Relaxed structures: I41/a BaWO4(001) on F-43m BAs(110)

3 cells of BaWO4(001) on 6 of BAs(110), with [100] along [1-1-2]; the film is strained by +4.4% and −1.6% in the plane and −1.6% along its normal. The learned potential PET-MAD placed the film on the substrate, for up to three pairs of terminations. DFT then relaxed up to 6 Å on each side of the interface, with the rest of the substrate held and the rest of the film rigid, and the same atoms of each slab alone.

The interface (84 As, 84 B, 18 Ba, 72 O and 18 W atoms), relaxed in r2SCAN+rVV10:
276
Lattice="3.3803 4.7805 0 -13.5212 9.5609 0 0 0 56" pbc="T T F"
As -0.003 1.116 7.199
As -6.764 5.897 7.199
As -3.384 5.897 7.199
As -0.003 5.897 7.199
As -10.144 10.677 7.199
As -6.764 10.677 7.199
B -1.693 2.119 7.726
B -8.454 6.899 7.726
B -5.073 6.899 7.726
B -1.693 6.899 7.726
B -11.834 11.68 7.726
B -8.454 11.68 7.726
As -5.071 3.611 9.04
As -1.69 3.611 9.04
As 1.69 3.611 9.04
B -3.381 4.776 9.025
B -0.001 4.776 9.025
As -11.831 8.392 9.04
As -8.451 8.392 9.04
As -5.071 8.392 9.04
B -10.142 9.556 9.025
B -6.762 9.556 9.025
B -3.381 9.556 9.025
B -10.142 14.337 9.025
As 0.003 1.188 10.726
B -1.688 2.383 10.743
As -6.758 5.969 10.726
As -3.378 5.969 10.726
As 0.003 5.969 10.726
B -8.448 7.164 10.743
B -5.068 7.164 10.743
B -1.688 7.164 10.743
As -10.138 10.749 10.726
As -6.758 10.749 10.726
B -11.829 11.944 10.743
B -8.448 11.944 10.743
B 0 0 12.418
As -5.07 3.585 12.418
As -1.69 3.585 12.418
As 1.69 3.585 12.418
B -6.761 4.78 12.418
B -3.38 4.78 12.418
B 0 4.78 12.418
As -11.831 8.366 12.418
As -8.451 8.366 12.418
As -5.07 8.366 12.418
B -10.141 9.561 12.418
B -6.761 9.561 12.418
As 0 1.195 14.109
B -1.69 2.39 14.109
B 1.69 2.39 14.109
As -6.761 5.976 14.109
As -3.38 5.976 14.109
As 0 5.976 14.109
B -8.451 7.171 14.109
B -5.07 7.171 14.109
B -1.69 7.171 14.109
As -10.141 10.756 14.109
As -6.761 10.756 14.109
B -8.451 11.951 14.109
B 0 0 15.799
As -5.07 3.585 15.799
As -1.69 3.585 15.799
As 1.69 3.585 15.799
B -6.761 4.78 15.799
B -3.38 4.78 15.799
B 0 4.78 15.799
As -11.831 8.366 15.799
As -8.451 8.366 15.799
As -5.07 8.366 15.799
B -10.141 9.561 15.799
B -6.761 9.561 15.799
As 0 1.195 17.489
B -1.69 2.39 17.489
B 1.69 2.39 17.489
As -6.761 5.976 17.489
As -3.38 5.976 17.489
As 0 5.976 17.489
B -8.451 7.171 17.489
B -5.07 7.171 17.489
B -1.69 7.171 17.489
As -10.141 10.756 17.489
As -6.761 10.756 17.489
B -8.451 11.951 17.489
B 0 0 19.179
As -5.07 3.585 19.179
As -1.69 3.585 19.179
As 1.69 3.585 19.179
B -6.761 4.78 19.179
B -3.38 4.78 19.179
B 0 4.78 19.179
As -11.831 8.366 19.179
As -8.451 8.366 19.179
As -5.07 8.366 19.179
B -10.141 9.561 19.179
B -6.761 9.561 19.179
As 0 1.195 20.869
B -1.69 2.39 20.869
B 1.69 2.39 20.869
As -6.761 5.976 20.869
As -3.38 5.976 20.869
As 0 5.976 20.869
B -8.451 7.171 20.869
B -5.07 7.171 20.869
B -1.69 7.171 20.869
As -10.141 10.756 20.869
As -6.761 10.756 20.869
B -8.451 11.951 20.869
B 0 0 22.559
As -5.07 3.585 22.559
As -1.69 3.585 22.559
As 1.69 3.585 22.559
B -6.761 4.78 22.559
B -3.38 4.78 22.559
B 0 4.78 22.559
As -11.831 8.366 22.559
As -8.451 8.366 22.559
As -5.07 8.366 22.559
B -10.141 9.561 22.559
B -6.761 9.561 22.559
As 0 1.195 24.25
B -1.69 2.39 24.25
B 1.69 2.39 24.25
As -6.761 5.976 24.25
As -3.38 5.976 24.25
As 0 5.976 24.25
B -8.451 7.171 24.25
B -5.07 7.171 24.25
B -1.69 7.171 24.25
As -10.141 10.756 24.25
As -6.761 10.756 24.25
B -8.451 11.951 24.25
As -1.675 3.567 25.938
B -3.368 4.746 25.904
B -0.004 4.777 25.941
As -8.454 8.378 25.932
As -5.067 8.363 25.919
As -1.688 8.359 25.927
B -6.754 9.55 25.916
B -3.376 9.54 25.904
B -10.149 9.571 25.939
B -0.013 0.009 26
As 1.68 3.58 25.971
As -11.838 8.376 25.955
B -1.697 2.373 27.613
As -6.753 6.002 27.588
As -3.376 5.977 27.591
As 0.006 5.966 27.637
B -5.052 7.146 27.569
B -1.681 7.133 27.575
B -8.44 7.166 27.593
As -10.163 10.833 27.639
As -6.744 10.787 27.603
B -8.432 11.953 27.638
B 1.635 2.424 27.701
As -0.009 1.183 27.757
B -3.39 4.495 28.928
B -10.11 9.321 28.914
B -6.706 9.304 28.916
B -3.385 9.282 28.885
As -1.719 3.509 29.361
B -0.089 4.833 29.372
As -8.402 8.316 29.366
As -5.029 8.254 29.38
As -1.715 8.287 29.392
As -8.395 13.07 29.406
As 1.621 3.543 29.452
B -10.15 14.265 29.498
O -0.276 5.631 30.571
O 0.023 0.294 30.933
O -6.098 10.822 31.482
O -10.211 11.208 31.519
O -3.512 3.645 31.949
O -6.465 8.01 31.896
W -10.188 12.913 31.948
W -0.763 6.779 31.959
Ba -0.487 2.622 32.309
Ba -5.154 5.763 32.358
Ba -9.6 8.753 32.386
O -2.426 6.749 32.586
W -5.95 9.521 32.652
O 1.942 3.587 33.032
O -8.782 13.035 33.034
O 0.291 6.091 33.211
O -4.241 9.442 33.268
O -7.278 9.777 33.822
O 0.171 1.187 34.515
O -1.476 4.01 34.513
O -8.854 7.402 34.538
O -4.369 4.373 34.573
O -5.905 7.192 34.581
O -10.463 10.399 34.552
Ba 1.083 4.953 35.426
Ba -3.43 8.172 35.453
Ba -8.058 11.445 35.506
W -2.9 4.186 35.562
W -7.393 7.376 35.561
W -11.912 10.564 35.553
O 1.756 2.51 36.518
O -3.043 2.684 36.522
O -2.751 5.697 36.518
O -7.55 5.871 36.522
O -7.258 8.883 36.518
O -12.057 9.058 36.522
O -0.787 1.091 37.541
O -0.499 4.103 37.548
O -5.294 4.277 37.541
O -5.006 7.29 37.548
O -9.801 7.464 37.541
O -9.513 10.477 37.548
W -0.644 2.595 38.51
W -5.151 5.782 38.51
W -9.658 8.969 38.51
Ba -1.208 6.58 38.589
Ba -5.716 9.767 38.589
Ba -10.223 12.954 38.589
O 0.788 2.465 39.556
O -2.076 2.718 39.556
O -3.72 5.651 39.556
O -6.583 5.905 39.556
O -8.227 8.838 39.556
O -11.09 9.092 39.556
O 2.477 4.856 40.691
O -0.388 5.112 40.689
O -2.03 8.043 40.691
O -4.895 8.3 40.689
O -6.537 11.23 40.691
O -9.402 11.486 40.689
Ba -2.899 4.189 41.658
W 1.044 4.986 41.735
Ba -7.406 7.375 41.658
W -3.463 8.173 41.735
Ba -11.914 10.562 41.658
W -7.97 11.36 41.735
O -2.187 1.713 42.699
O 0.9 3.481 42.702
O -6.694 4.9 42.699
O -3.607 6.668 42.702
O -11.202 8.087 42.699
O -8.114 9.855 42.702
O 0.065 0.119 43.729
O -4.442 3.306 43.729
O -1.35 5.074 43.722
O -8.949 6.493 43.729
O -5.858 8.261 43.722
O -10.365 11.448 43.722
W -1.209 6.578 44.689
W -5.716 9.765 44.689
W -10.223 12.952 44.689
Ba -0.646 2.596 44.767
Ba -5.153 5.783 44.767
Ba -9.66 8.97 44.767
O 1.836 3.514 45.702
O 0.254 6.448 45.701
O -2.672 6.701 45.702
O -4.253 9.635 45.701
O -7.179 9.888 45.702
O -8.76 12.822 45.701
O 0.071 1.058 46.856
O -1.367 4.122 46.859
O -4.436 4.245 46.856
O -5.874 7.309 46.859
O -8.943 7.432 46.856
O -10.381 10.496 46.859
W -2.902 4.185 47.803
Ba 1.041 4.981 47.839
W -7.41 7.372 47.803
Ba -3.466 8.168 47.839
W -11.917 10.559 47.803
Ba -7.973 11.355 47.839
O 1.653 2.466 48.786
O -2.948 2.719 48.789
O -2.854 5.653 48.786
O -7.455 5.906 48.789
O -7.361 8.84 48.786
O -11.962 9.093 48.789

The strained slab of I41/a BaWO4(001) alone (18 Ba, 72 O and 18 W atoms), relaxed in r2SCAN+rVV10:
108
Lattice="3.3803 4.7805 0 -13.5212 9.5609 0 0 0 30.72" pbc="T T F"
O -0.049 0.101 6.707
O -4.556 3.288 6.707
O -1.268 5.154 6.71
O -9.063 6.475 6.707
O -5.775 8.341 6.71
O -10.282 11.528 6.71
Ba -0.654 2.628 7.65
Ba -5.161 5.815 7.65
Ba -9.668 9.002 7.65
W -1.219 6.612 7.706
W -5.727 9.799 7.706
W -10.233 12.986 7.706
O 1.755 3.484 8.656
O 0.316 6.555 8.652
O -2.752 6.671 8.656
O -4.191 9.742 8.652
O -7.259 9.858 8.656
O -8.698 12.929 8.652
O 0.139 1.16 9.775
O -1.446 4.098 9.774
O -4.368 4.347 9.775
O -5.953 7.285 9.774
O -8.875 7.534 9.775
O -10.46 10.472 9.774
Ba 1.036 5.021 10.733
Ba -3.471 8.209 10.733
Ba -7.978 11.396 10.733
W -2.906 4.224 10.792
W -7.414 7.411 10.792
W -11.921 10.598 10.792
O 1.749 2.544 11.757
O -3.05 2.719 11.76
O -2.758 5.731 11.757
O -7.557 5.906 11.76
O -7.265 8.918 11.757
O -12.064 9.093 11.76
O -0.794 1.125 12.78
O -0.506 4.137 12.787
O -5.301 4.312 12.78
O -5.013 7.324 12.787
O -9.808 7.499 12.78
O -9.52 10.511 12.787
W -0.651 2.629 13.748
W -5.158 5.816 13.748
W -9.665 9.003 13.748
Ba -1.215 6.615 13.828
Ba -5.723 9.802 13.828
Ba -10.229 12.989 13.828
O 0.781 2.499 14.795
O -2.083 2.753 14.794
O -3.727 5.686 14.795
O -6.59 5.94 14.794
O -8.234 8.873 14.795
O -11.097 9.127 14.794
O 2.47 4.891 15.929
O -0.395 5.147 15.928
O -2.037 8.078 15.929
O -4.902 8.334 15.928
O -6.544 11.265 15.929
O -9.409 11.521 15.928
Ba -2.906 4.223 16.896
Ba -7.413 7.41 16.896
Ba -11.92 10.597 16.896
W 1.037 5.021 16.974
W -3.47 8.208 16.974
W -7.977 11.395 16.974
O -2.194 1.748 17.937
O 0.894 3.516 17.941
O -6.701 4.934 17.937
O -3.614 6.703 17.941
O -11.209 8.121 17.937
O -8.121 9.89 17.941
O 0.058 0.154 18.967
O -4.449 3.341 18.967
O -1.357 5.109 18.96
O -8.956 6.528 18.967
O -5.864 8.296 18.96
O -10.371 11.483 18.96
W -1.216 6.613 19.927
W -5.723 9.8 19.927
W -10.23 12.987 19.927
Ba -0.653 2.631 20.006
Ba -5.16 5.818 20.006
Ba -9.667 9.005 20.006
O 1.829 3.549 20.94
O 0.247 6.483 20.939
O -2.679 6.736 20.94
O -4.26 9.669 20.939
O -7.186 9.923 20.94
O -8.767 12.857 20.939
O 0.064 1.093 22.095
O -1.374 4.157 22.097
O -4.443 4.28 22.095
O -5.881 7.344 22.097
O -8.95 7.467 22.095
O -10.388 10.531 22.097
W -2.909 4.22 23.041
W -7.417 7.407 23.041
W -11.924 10.594 23.041
Ba 1.034 5.015 23.077
Ba -3.473 8.202 23.077
Ba -7.98 11.389 23.077
O 1.646 2.501 24.024
O -2.955 2.754 24.028
O -2.861 5.688 24.024
O -7.462 5.941 24.028
O -7.368 8.875 24.024
O -11.969 9.128 24.028
